Relaxed structures from a DFT study of As on Sc's site in ScAl7N8 (Cm)

They can include metastable forms and reference structures, such as a clean host or a free molecule. Learned potentials proposed many of the starting structures, and made any amorphous part.

A periodic cell (Al28AsN32Sc3, charge -4), relaxed in HSE06:
64
Lattice="-5.0116 6.3218 5.4805 5.0116 6.3218 -5.4805 -5.0257 6.3218 -5.484" pbc="T T T"
Al -0.027 11.055 -8.251
Al -2.499 9.485 -7.352
N -0.626 9.472 -7.374
Al -2.439 12.643 -7.288
N -0.527 12.643 -7.26
N 2.019 9.482 -5.552
N -2.221 6.321 -5.459
N 1.784 6.321 -5.454
Al -5 9.322 -5.461
N -3.006 9.482 -5.469
Sc -0.01 9.518 -5.456
Sc -5.004 12.644 -5.502
N -2.941 12.643 -5.464
N -3.007 15.804 -5.469
Al -5 15.964 -5.461
Al -0.245 6.321 -5.447
N -5.567 10.958 -4.59
N -5.567 14.33 -4.59
Al -2.427 7.894 -4.548
Al 2.475 7.882 -4.544
Al -2.455 11.079 -4.516
Al -2.455 14.208 -4.517
N -0.517 7.919 -4.412
N -5.809 8.138 -4.357
N -0.572 11.17 -4.449
N -5.809 17.148 -4.357
N -3.105 4.733 -2.754
Al -5.039 7.91 -2.77
N -3.105 7.91 -2.754
Al -5.045 11.018 -2.796
N -3.157 11.016 -2.762
Al -5.045 14.268 -2.796
N -3.156 14.271 -2.762
Al 0.024 4.731 -2.68
N 1.902 4.777 -2.655
Al 0.024 7.912 -2.68
N 1.902 7.865 -2.655
Al 0.067 11.158 -2.611
N -5.523 12.643 -1.977
N -0.917 12.644 -2.021
Al -2.463 3.142 -1.86
Al -2.537 6.321 -1.873
N -0.66 6.322 -1.93
Al -7.51 9.48 -1.872
N -5.637 9.492 -1.893
Al -2.463 9.501 -1.86
Al -7.514 12.643 -1.879
N -0.552 3.138 -1.817
N -0.552 9.505 -1.817
Al -2.707 12.643 -1.808
As -9.505 12.645 -0.563
N -2.992 9.483 -0.072
N -3.02 6.321 -0.012
Sc -5.021 9.447 0.025
Al -4.977 6.321 0.069
Al -2.414 4.675 0.868
Al -2.414 7.967 0.868
Al -7.439 11.071 0.933
Al -2.536 11.083 0.936
N -5.584 7.795 1.031
N -5.53 11.046 1.068
N -3.007 4.679 2.627
N -3.007 7.964 2.626
Al -4.945 7.807 2.869

A periodic cell (Al28AsN32Sc3, charge +2), relaxed in DD-RSH-CAM:
64
Lattice="-5.0116 6.3218 5.4805 5.0116 6.3218 -5.4805 -5.0257 6.3218 -5.484" pbc="T T T"
Al 0.04 11.087 -8.203
N -0.621 9.527 -7.451
Al -2.507 9.5 -7.344
Al -2.457 12.643 -7.302
N -0.531 12.643 -7.289
Al -2.508 15.787 -7.344
As -4.977 6.323 -5.481
N -3.161 6.32 -5.482
Al 0.013 6.321 -5.464
N 1.936 6.322 -5.466
Al -4.96 9.487 -5.5
N -3.025 9.486 -5.474
Sc -0.026 9.496 -5.486
N 2.06 9.459 -5.474
N -2.975 12.644 -5.481
Al -4.961 15.799 -5.501
N -3.026 15.801 -5.474
N -5.539 7.8 -4.617
Al 2.509 7.883 -4.561
N -5.538 17.488 -4.619
N -0.626 7.804 -4.525
Al -2.488 7.924 -4.52
N -5.593 10.92 -4.501
Al -2.471 11.095 -4.526
Al -2.471 14.192 -4.525
N -5.593 14.366 -4.501
N -0.581 11.167 -4.445
Al 0.024 4.775 -2.752
N 1.948 4.761 -2.753
Al 0.023 7.868 -2.753
N 1.947 7.881 -2.752
N -3.084 4.73 -2.728
Al -4.972 7.878 -2.721
N -3.084 7.912 -2.728
Al -4.989 11.026 -2.735
Al 0.052 11.044 -2.709
N -3.067 11.065 -2.708
N -3.066 14.222 -2.707
Al -4.988 14.26 -2.736
N -5.634 9.438 -1.97
N -0.612 6.322 -1.927
Al -7.471 12.643 -1.879
Al -2.437 3.159 -1.821
N -0.519 3.17 -1.828
Al -2.494 6.322 -1.838
Al -2.438 9.484 -1.822
N -0.521 9.473 -1.828
N -5.574 12.644 -1.822
Al -2.55 12.643 -1.8
N -0.547 12.643 -1.701
N -3.004 6.321 0.025
Sc -0.022 6.321 0.015
Sc -5.037 9.469 -0.007
N -2.952 9.506 0.006
Al -4.966 6.322 0.057
Al -2.455 4.706 0.945
Al -2.455 7.936 0.944
Al -2.502 11.082 0.919
N -5.593 7.798 1.036
Al -7.498 11.04 0.962
N -5.636 11.16 0.956
N -3.072 4.749 2.764
Al -4.959 7.92 2.772
N -3.071 7.894 2.764

A periodic cell (Al28AsN32Sc3, charge +1, net moment 1 μB), relaxed in DD-RSH-CAM:
64
Lattice="-5.0116 6.3218 5.4805 5.0116 6.3218 -5.4805 -5.0257 6.3218 -5.484" pbc="T T T"
Al 0.042 11.082 -8.185
N -0.633 9.517 -7.431
Al -2.517 9.492 -7.32
Al -2.446 12.645 -7.283
N -0.526 12.645 -7.276
Al -2.517 15.797 -7.32
N 1.938 6.323 -5.462
Al -4.97 9.467 -5.473
N -3.032 9.475 -5.453
Sc -0.005 9.483 -5.485
N 2.076 9.458 -5.455
Sc -5.045 12.645 -5.452
N -2.974 12.645 -5.465
Al -4.97 15.823 -5.473
N -3.032 15.814 -5.453
N -2.995 6.323 -5.395
Al 0.013 6.323 -5.438
N -5.544 7.828 -4.545
N -0.591 7.817 -4.488
Al -2.458 7.919 -4.486
Al 2.533 7.876 -4.541
N -5.602 10.929 -4.493
Al -2.471 11.084 -4.52
N -0.581 11.146 -4.485
Al -2.471 14.205 -4.52
N -5.602 14.36 -4.493
N -5.544 17.461 -4.545
N -3.075 4.728 -2.695
Al 0.036 4.767 -2.724
N 1.953 4.764 -2.725
Al -4.97 7.886 -2.704
N -3.075 7.917 -2.695
Al 0.036 7.878 -2.724
N 1.953 7.882 -2.725
Al -4.999 11.024 -2.732
N -3.096 11.044 -2.712
Al 0.024 11.071 -2.725
N -3.096 14.245 -2.712
Al -4.999 14.265 -2.732
N -5.645 9.451 -1.951
N -0.696 12.645 -1.956
N -0.607 6.323 -1.91
Al -2.435 3.153 -1.804
N -0.519 3.159 -1.814
Al -2.492 6.323 -1.816
Al -2.435 9.493 -1.804
N -0.519 9.487 -1.814
Al -7.467 12.645 -1.818
N -5.562 12.645 -1.811
Al -2.571 12.645 -1.83
N -3.011 6.323 0.042
Sc -5.016 9.484 -0.004
N -2.935 9.51 0.026
As -9.948 12.645 -0.008
Al -4.975 6.323 0.056
Al -2.479 11.092 0.94
Al -2.46 4.711 0.965
N -5.592 7.822 0.995
Al -2.46 7.934 0.965
Al -7.47 11.048 0.994
N -5.602 11.15 0.993
N -3.08 4.759 2.784
Al -4.988 7.896 2.755
N -3.08 7.886 2.784

A periodic cell (Al28AsN32Sc3), relaxed in DD-RSH-CAM:
64
Lattice="-5.0116 6.3218 5.4805 5.0116 6.3218 -5.4805 -5.0257 6.3218 -5.484" pbc="T T T"
Al 0.006 11.085 -8.237
N -0.633 9.514 -7.449
Al -2.517 9.477 -7.317
Al -2.45 12.645 -7.274
N -0.529 12.645 -7.274
As -5.016 6.323 -5.479
N 1.814 6.323 -5.455
Al -4.999 9.425 -5.459
N -3.035 9.459 -5.451
Sc -0.006 9.539 -5.487
N 2.05 9.488 -5.475
N -2.984 12.645 -5.456
N -3.036 15.832 -5.451
Al -4.999 15.864 -5.459
Al -0.237 6.323 -5.443
Sc -5.057 12.645 -5.445
N -5.695 7.827 -4.57
N -5.695 17.462 -4.57
Al -2.366 7.89 -4.528
Al 2.413 7.869 -4.549
N -5.604 10.911 -4.513
Al -2.477 11.078 -4.516
Al -2.477 14.213 -4.516
N -5.604 14.379 -4.513
N -0.482 7.933 -4.426
N -0.591 11.183 -4.436
Al -5.006 7.883 -2.757
Al -4.971 11.015 -2.763
Al -4.971 14.275 -2.763
N -3.091 4.741 -2.745
Al 0.055 4.744 -2.684
N 1.951 4.759 -2.687
N -3.091 7.904 -2.746
Al 0.055 7.901 -2.684
N 1.951 7.887 -2.687
N -3.073 11.031 -2.716
Al 0.012 11.091 -2.674
N -3.073 14.258 -2.715
N -5.644 9.453 -1.968
N -5.461 12.645 -1.97
N -0.62 6.323 -1.906
N -0.529 3.146 -1.79
Al -2.443 3.172 -1.818
Al -2.509 6.323 -1.845
Al -7.528 9.491 -1.836
Al -2.443 9.474 -1.819
N -0.529 9.5 -1.789
Al -7.366 12.645 -1.839
Al -2.648 12.644 -1.779
N -0.716 12.644 -1.739
N -3.013 6.322 0.031
Sc -5.017 9.428 -0.006
N -2.962 9.479 0.005
N -7.254 12.645 -0.009
Al -4.974 6.323 0.065
Al -2.599 11.098 0.931
Al -2.463 4.711 0.963
N -5.603 7.784 1.045
Al -2.463 7.934 0.962
Al -7.377 11.078 0.953
N -5.493 11.034 1.055
N -3.087 4.769 2.78
Al -4.999 7.875 2.807
N -3.087 7.876 2.78

A periodic cell (Al28AsN32Sc3, charge -1, net moment 1 μB), relaxed in DD-RSH-CAM:
64
Lattice="-5.0116 6.3218 5.4805 5.0116 6.3218 -5.4805 -5.0257 6.3218 -5.484" pbc="T T T"
Al -0.011 11.095 -8.234
N -0.639 9.516 -7.439
Al -2.522 9.483 -7.303
Al -2.445 12.655 -7.272
N -0.53 12.656 -7.265
N -2.277 6.348 -5.484
Sc 0 9.533 -5.482
N 2.048 9.504 -5.488
Sc -5.042 12.663 -5.458
Al -4.983 15.887 -5.469
Al -0.234 6.346 -5.433
N 1.821 6.342 -5.444
Al -5.011 9.42 -5.428
N -3.032 9.479 -5.446
N -2.97 12.647 -5.45
N -3.008 15.81 -5.443
Al -2.396 7.908 -4.519
Al 2.506 7.889 -4.542
N -5.68 7.974 -4.484
N -5.593 10.963 -4.516
Al -2.467 11.08 -4.509
Al -2.466 14.209 -4.51
N -5.603 14.379 -4.517
N -5.737 17.388 -4.521
N -0.506 7.938 -4.421
N -0.581 11.173 -4.438
N -3.1 4.751 -2.753
Al -5.012 7.911 -2.772
Al -4.977 11.03 -2.758
Al -4.979 14.285 -2.765
Al 0.045 4.748 -2.677
N 1.937 4.764 -2.673
N -3.09 7.917 -2.729
Al 0.051 7.902 -2.691
N 1.944 7.892 -2.677
N -3.081 11.039 -2.711
Al 0.032 11.085 -2.657
N -3.084 14.267 -2.717
N -5.466 12.661 -1.951
N -0.629 6.325 -1.911
N -5.636 9.487 -1.93
Al -2.447 3.179 -1.82
N -0.534 3.154 -1.789
Al -2.517 6.335 -1.847
Al -7.514 9.494 -1.835
Al -2.451 9.479 -1.81
N -0.544 9.481 -1.797
Al -7.369 12.639 -1.841
N -0.744 12.636 -1.826
Al -2.644 12.656 -1.774
As 0.143 12.344 -0.162
N -3.017 6.333 0.027
Sc -5.027 9.439 0.011
N -2.977 9.487 0.012
Al -4.975 6.321 0.069
Al -2.447 4.719 0.946
Al -7.389 11.083 0.941
Al -2.601 11.109 0.944
Al -2.461 7.942 0.96
N -5.597 7.785 1.05
N -5.505 11.06 1.058
N -3.06 4.763 2.752
Al -5.009 7.873 2.819
N -3.089 7.879 2.784

A periodic cell (Al28AsN32Sc3, charge -2), relaxed in DD-RSH-CAM:
64
Lattice="-5.0116 6.3218 5.4805 5.0116 6.3218 -5.4805 -5.0257 6.3218 -5.484" pbc="T T T"
Al -0.022 11.036 -8.265
N -0.613 9.45 -7.387
Al -2.49 9.479 -7.333
Al -2.446 12.637 -7.285
N -0.535 12.629 -7.267
Al -2.526 15.81 -7.315
As -4.796 6.761 -5.716
Al -0.229 6.309 -5.458
N 1.821 6.3 -5.456
Al -4.965 9.348 -5.516
N -2.972 9.516 -5.455
Sc -0.018 9.535 -5.462
N 2.027 9.481 -5.487
N -2.959 12.656 -5.459
N -3.037 15.818 -5.459
Al -5.032 15.859 -5.422
Al -2.378 7.907 -4.566
N -5.759 7.941 -4.494
Al 2.419 7.856 -4.544
N -5.595 10.896 -4.544
Al -2.453 11.097 -4.519
Al -2.46 14.219 -4.513
N -5.586 14.275 -4.54
N -0.495 7.906 -4.429
N -0.578 11.195 -4.433
N -5.76 17.15 -4.404
N -3.108 4.74 -2.752
Al -5.035 7.869 -2.771
N -3.108 7.9 -2.779
Al -4.981 10.995 -2.791
Al -4.981 14.25 -2.776
Al 0.027 4.76 -2.714
N 1.915 4.761 -2.672
Al 0.036 7.905 -2.685
N 1.924 7.884 -2.676
N -3.087 11.025 -2.734
Al 0.001 11.109 -2.658
N -3.088 14.254 -2.724
N -5.657 9.453 -1.963
N -5.462 12.618 -1.974
Al -2.532 6.317 -1.868
N -0.649 6.334 -1.93
Al -7.361 12.663 -1.879
N -0.745 12.657 -1.878
Al -2.465 3.179 -1.833
N -0.574 3.205 -1.832
Al -2.456 9.469 -1.84
N -0.541 9.494 -1.801
Al -2.624 12.634 -1.784
N -3.022 6.307 0.007
Sc -0.004 6.277 -0.003
Sc -5.031 9.446 -0.007
N -2.993 9.446 -0.045
N -7.284 12.649 -0.043
Al -4.977 6.336 0.068
Al -2.451 4.696 0.938
Al -2.439 7.928 0.913
Al -7.445 11.09 0.93
Al -2.507 11.054 0.936
N -5.587 7.809 1.041
N -5.543 11.054 1.036
N -3.038 7.897 2.71
N -3.084 4.769 2.765
Al -4.966 7.895 2.859

A periodic cell (Al28AsN32Sc3, charge -3, net moment 1 μB), relaxed in DD-RSH-CAM:
64
Lattice="-5.0116 6.3218 5.4805 5.0116 6.3218 -5.4805 -5.0257 6.3218 -5.484" pbc="T T T"
Al -0.005 11.062 -8.297
N -0.608 9.461 -7.422
Al -2.482 9.494 -7.345
Al -2.451 12.645 -7.29
N -0.54 12.635 -7.276
Al -2.528 15.805 -7.321
Al -4.942 9.34 -5.482
Sc -0.074 9.506 -5.479
N 1.979 9.485 -5.5
N -2.926 9.572 -5.476
Sc -5.02 12.599 -5.484
N -2.952 12.668 -5.458
N -3.045 15.813 -5.461
Al -5.037 15.855 -5.44
As -4.612 6.829 -5.341
Al -2.478 7.874 -4.591
N -5.593 14.275 -4.551
Al 2.383 7.866 -4.548
N -5.598 10.905 -4.549
Al -2.427 11.116 -4.516
N -0.557 11.183 -4.468
Al -2.45 14.223 -4.516
N -0.551 7.874 -4.436
N -5.844 8.046 -4.418
N -5.774 17.13 -4.419
Al -5.015 7.879 -2.769
Al -4.981 11.001 -2.794
Al -4.974 14.255 -2.791
N -3.088 4.735 -2.743
Al 0.028 4.737 -2.698
N 1.914 4.77 -2.682
N -3.081 7.928 -2.716
Al 0.003 7.893 -2.698
N 1.889 7.882 -2.671
N -3.091 11.023 -2.739
Al 0.008 11.117 -2.677
N -3.085 14.261 -2.733
N -5.465 12.628 -2.007
N -0.745 12.624 -1.987
Al -2.528 6.324 -1.86
N -0.647 6.314 -1.92
N -5.658 9.471 -1.942
Al -7.371 12.64 -1.913
Al -2.462 3.166 -1.821
N -0.556 3.163 -1.807
Al -2.444 9.484 -1.83
N -0.536 9.492 -1.812
Al -2.566 12.635 -1.795
N -7.262 12.582 -0.103
N -3.021 6.309 0.01
Sc -5.022 9.453 -0.003
N -2.991 9.456 -0.035
Al -5.261 12.618 0.006
N -3.205 12.624 0.01
Al -4.973 6.332 0.056
Al -2.46 4.682 0.922
Al -2.445 7.933 0.918
Al -7.447 11.078 0.931
Al -2.511 11.067 0.926
N -5.581 7.813 1.019
N -5.544 11.045 1.056
N -3.077 4.748 2.737
N -3.048 7.897 2.721
Al -4.979 7.841 2.863

A periodic cell (Al28AsN32Sc3, charge -4), relaxed in DD-RSH-CAM:
64
Lattice="-5.0116 6.3218 5.4805 5.0116 6.3218 -5.4805 -5.0257 6.3218 -5.484" pbc="T T T"
Al -0.029 11.05 -8.251
Al -2.499 9.485 -7.352
N -0.627 9.47 -7.373
Al -2.44 12.643 -7.288
N -0.531 12.643 -7.264
N 2.02 9.484 -5.552
N -2.22 6.321 -5.461
N 1.789 6.321 -5.453
Al -5.003 9.329 -5.458
N -3.004 9.482 -5.467
Sc -0.008 9.515 -5.456
Sc -5.005 12.644 -5.501
N -2.942 12.643 -5.463
N -3.005 15.805 -5.467
Al -5.003 15.958 -5.458
Al -0.247 6.321 -5.442
N -5.569 10.961 -4.584
N -5.57 14.326 -4.585
Al -2.425 7.891 -4.548
Al 2.478 7.885 -4.543
Al -2.455 11.08 -4.515
N -0.573 11.17 -4.455
Al -2.455 14.206 -4.515
N -0.52 7.918 -4.411
N -5.811 8.149 -4.353
N -5.811 17.137 -4.353
N -3.106 4.734 -2.754
Al -5.041 7.914 -2.771
N -3.106 7.909 -2.754
Al -5.043 11.018 -2.794
N -3.155 11.017 -2.76
Al -5.043 14.268 -2.795
N -3.155 14.27 -2.761
Al 0.023 4.732 -2.683
N 1.9 4.776 -2.654
Al 0.023 7.911 -2.682
N 1.9 7.866 -2.654
Al 0.065 11.154 -2.618
N -5.521 12.643 -1.976
N -0.909 12.644 -2.029
Al -2.463 3.142 -1.859
Al -2.536 6.321 -1.874
N -0.659 6.322 -1.929
Al -7.511 9.48 -1.872
N -5.639 9.495 -1.891
Al -2.462 9.5 -1.859
Al -7.508 12.643 -1.881
N -0.554 3.141 -1.816
N -0.554 9.502 -1.816
Al -2.697 12.643 -1.808
As -9.507 12.645 -0.575
N -2.991 9.481 -0.071
N -3.021 6.321 -0.014
Sc -5.02 9.449 0.025
Al -4.979 6.321 0.066
Al -2.414 4.675 0.87
Al -2.414 7.968 0.87
Al -7.437 11.074 0.933
Al -2.533 11.08 0.938
N -5.585 7.795 1.025
N -5.532 11.047 1.069
N -3.008 4.678 2.627
N -3.008 7.965 2.626
Al -4.947 7.812 2.863
